Relaxed structures from a DFT study of Ge on Ni's site in Ni (Fm-3m)

They can include metastable forms and reference structures, such as a clean host or a free molecule. Learned potentials proposed many of the starting structures, and made any amorphous part.

A periodic cell (GeNi107, net moment 68.5 μB), relaxed in RPBE:
108
Lattice="0 -10.6589 0 -10.6589 0 0 0 0 -10.6589" pbc="T T T"
Ni -7.095 -8.882 -8.882
Ni -3.564 -8.882 -8.882
Ge 0 -8.882 -8.882
Ni -8.871 -7.094 -8.882
Ni -5.329 -7.103 -8.882
Ni -1.788 -7.094 -8.882
Ni -7.097 -5.32 -8.882
Ni -3.562 -5.32 -8.882
Ni 0 -5.319 -8.882
Ni -8.879 -3.553 -8.882
Ni -5.329 -3.553 -8.882
Ni -1.78 -3.553 -8.882
Ni -7.097 -1.786 -8.882
Ni -3.562 -1.786 -8.882
Ni 0 -1.787 -8.882
Ni -8.871 -0.012 -8.882
Ni -5.329 -0.003 -8.882
Ni -1.788 -0.012 -8.882
Ni -8.871 -8.882 -7.094
Ni -5.329 -8.882 -7.103
Ni -1.788 -8.882 -7.094
Ni -7.104 -7.104 -7.104
Ni -3.555 -7.104 -7.104
Ni 0 -7.094 -7.094
Ni -8.88 -5.328 -7.104
Ni -5.329 -5.329 -7.103
Ni -1.779 -5.328 -7.104
Ni -7.105 -3.553 -7.103
Ni -3.554 -3.553 -7.103
Ni 0 -3.553 -7.103
Ni -8.88 -1.778 -7.104
Ni -5.329 -1.777 -7.103
Ni -1.779 -1.778 -7.104
Ni -7.104 -0.002 -7.104
Ni -3.555 -0.002 -7.104
Ni 0 -0.012 -7.094
Ni -7.097 -8.882 -5.32
Ni -3.562 -8.882 -5.32
Ni 0 -8.882 -5.319
Ni -8.88 -7.104 -5.328
Ni -5.329 -7.103 -5.329
Ni -1.779 -7.104 -5.328
Ni -7.105 -5.329 -5.329
Ni -3.554 -5.329 -5.329
Ni 0 -5.32 -5.32
Ni -8.879 -3.553 -5.329
Ni -5.329 -3.553 -5.328
Ni -1.78 -3.553 -5.329
Ni -7.105 -1.777 -5.329
Ni -3.554 -1.777 -5.329
Ni 0 -1.786 -5.32
Ni -8.88 -0.002 -5.328
Ni -5.329 -0.003 -5.329
Ni -1.779 -0.002 -5.328
Ni -8.879 -8.882 -3.553
Ni -5.329 -8.882 -3.553
Ni -1.78 -8.882 -3.553
Ni -7.105 -7.103 -3.553
Ni -3.554 -7.103 -3.553
Ni 0 -7.103 -3.553
Ni -8.879 -5.329 -3.553
Ni -5.329 -5.328 -3.553
Ni -1.78 -5.329 -3.553
Ni -7.105 -3.553 -3.553
Ni -3.554 -3.553 -3.553
Ni 0 -3.553 -3.553
Ni -8.879 -1.777 -3.553
Ni -5.329 -1.777 -3.553
Ni -1.78 -1.777 -3.553
Ni -7.105 -0.003 -3.553
Ni -3.554 -0.003 -3.553
Ni 0 -0.003 -3.553
Ni -7.097 -8.882 -1.786
Ni -3.562 -8.882 -1.786
Ni 0 -8.882 -1.787
Ni -8.88 -7.104 -1.778
Ni -5.329 -7.103 -1.777
Ni -1.779 -7.104 -1.778
Ni -7.105 -5.329 -1.777
Ni -3.554 -5.329 -1.777
Ni 0 -5.32 -1.786
Ni -8.879 -3.553 -1.777
Ni -5.329 -3.553 -1.777
Ni -1.78 -3.553 -1.777
Ni -7.105 -1.777 -1.777
Ni -3.554 -1.777 -1.777
Ni 0 -1.786 -1.786
Ni -8.88 -0.002 -1.778
Ni -5.329 -0.003 -1.777
Ni -1.779 -0.002 -1.778
Ni -8.871 -8.882 -0.012
Ni -5.329 -8.882 -0.003
Ni -1.788 -8.882 -0.012
Ni -7.104 -7.104 -0.002
Ni -3.555 -7.104 -0.002
Ni 0 -7.094 -0.012
Ni -8.88 -5.328 -0.002
Ni -5.329 -5.329 -0.003
Ni -1.779 -5.328 -0.002
Ni -7.105 -3.553 -0.003
Ni -3.554 -3.553 -0.003
Ni 0 -3.553 -0.003
Ni -8.88 -1.778 -0.002
Ni -5.329 -1.777 -0.003
Ni -1.779 -1.778 -0.002
Ni -7.104 -0.002 -0.002
Ni -3.555 -0.002 -0.002
Ni 0 -0.012 -0.012

A periodic cell (GeNi107, net moment 64.7 μB), relaxed in PBEsol:
108
Lattice="0 -10.388 0 -10.388 0 0 0 0 -10.388" pbc="T T T"
Ni -6.916 -8.657 -8.657
Ni -3.472 -8.657 -8.657
Ge 0 -8.657 -8.657
Ni -8.645 -6.913 -8.657
Ni -5.194 -6.922 -8.657
Ni -1.743 -6.913 -8.657
Ni -6.917 -5.186 -8.657
Ni -3.471 -5.186 -8.657
Ni 0 -5.185 -8.657
Ni -8.654 -3.463 -8.657
Ni -5.194 -3.463 -8.657
Ni -1.734 -3.463 -8.657
Ni -6.917 -1.74 -8.657
Ni -3.471 -1.74 -8.657
Ni 0 -1.741 -8.657
Ni -8.645 -0.012 -8.657
Ni -5.194 -0.003 -8.657
Ni -1.743 -0.012 -8.657
Ni -8.645 -8.657 -6.913
Ni -5.194 -8.657 -6.922
Ni -1.743 -8.657 -6.913
Ni -6.923 -6.923 -6.923
Ni -3.465 -6.923 -6.923
Ni 0 -6.913 -6.913
Ni -8.654 -5.192 -6.923
Ni -5.194 -5.193 -6.922
Ni -1.734 -5.192 -6.923
Ni -6.924 -3.463 -6.922
Ni -3.464 -3.463 -6.922
Ni 0 -3.463 -6.922
Ni -8.654 -1.734 -6.923
Ni -5.194 -1.732 -6.922
Ni -1.734 -1.734 -6.923
Ni -6.923 -0.002 -6.923
Ni -3.465 -0.002 -6.923
Ni 0 -0.012 -6.913
Ni -6.917 -8.657 -5.186
Ni -3.471 -8.657 -5.186
Ni 0 -8.657 -5.185
Ni -8.654 -6.923 -5.192
Ni -5.194 -6.922 -5.193
Ni -1.734 -6.923 -5.192
Ni -6.925 -5.193 -5.193
Ni -3.463 -5.193 -5.193
Ni 0 -5.186 -5.186
Ni -8.654 -3.463 -5.193
Ni -5.194 -3.463 -5.193
Ni -1.734 -3.463 -5.193
Ni -6.925 -1.732 -5.193
Ni -3.463 -1.732 -5.193
Ni 0 -1.74 -5.186
Ni -8.654 -0.002 -5.192
Ni -5.194 -0.003 -5.193
Ni -1.734 -0.002 -5.192
Ni -8.654 -8.657 -3.463
Ni -5.194 -8.657 -3.463
Ni -1.734 -8.657 -3.463
Ni -6.924 -6.922 -3.463
Ni -3.464 -6.922 -3.463
Ni 0 -6.922 -3.463
Ni -8.654 -5.193 -3.463
Ni -5.194 -5.193 -3.463
Ni -1.734 -5.193 -3.463
Ni -6.924 -3.463 -3.463
Ni -3.464 -3.463 -3.463
Ni 0 -3.463 -3.463
Ni -8.654 -1.732 -3.463
Ni -5.194 -1.733 -3.463
Ni -1.734 -1.732 -3.463
Ni -6.924 -0.003 -3.463
Ni -3.464 -0.003 -3.463
Ni 0 -0.003 -3.463
Ni -6.917 -8.657 -1.74
Ni -3.471 -8.657 -1.74
Ni 0 -8.657 -1.741
Ni -8.654 -6.923 -1.734
Ni -5.194 -6.922 -1.732
Ni -1.734 -6.923 -1.734
Ni -6.925 -5.193 -1.732
Ni -3.463 -5.193 -1.732
Ni 0 -5.186 -1.74
Ni -8.654 -3.463 -1.732
Ni -5.194 -3.463 -1.733
Ni -1.734 -3.463 -1.732
Ni -6.925 -1.732 -1.732
Ni -3.463 -1.732 -1.732
Ni 0 -1.74 -1.74
Ni -8.654 -0.002 -1.734
Ni -5.194 -0.003 -1.732
Ni -1.734 -0.002 -1.734
Ni -8.645 -8.657 -0.012
Ni -5.194 -8.657 -0.003
Ni -1.743 -8.657 -0.012
Ni -6.923 -6.923 -0.002
Ni -3.465 -6.923 -0.002
Ni 0 -6.913 -0.012
Ni -8.654 -5.192 -0.002
Ni -5.194 -5.193 -0.003
Ni -1.734 -5.192 -0.002
Ni -6.924 -3.463 -0.003
Ni -3.464 -3.463 -0.003
Ni 0 -3.463 -0.003
Ni -8.654 -1.734 -0.002
Ni -5.194 -1.732 -0.003
Ni -1.734 -1.734 -0.002
Ni -6.923 -0.002 -0.002
Ni -3.465 -0.002 -0.002
Ni 0 -0.012 -0.012
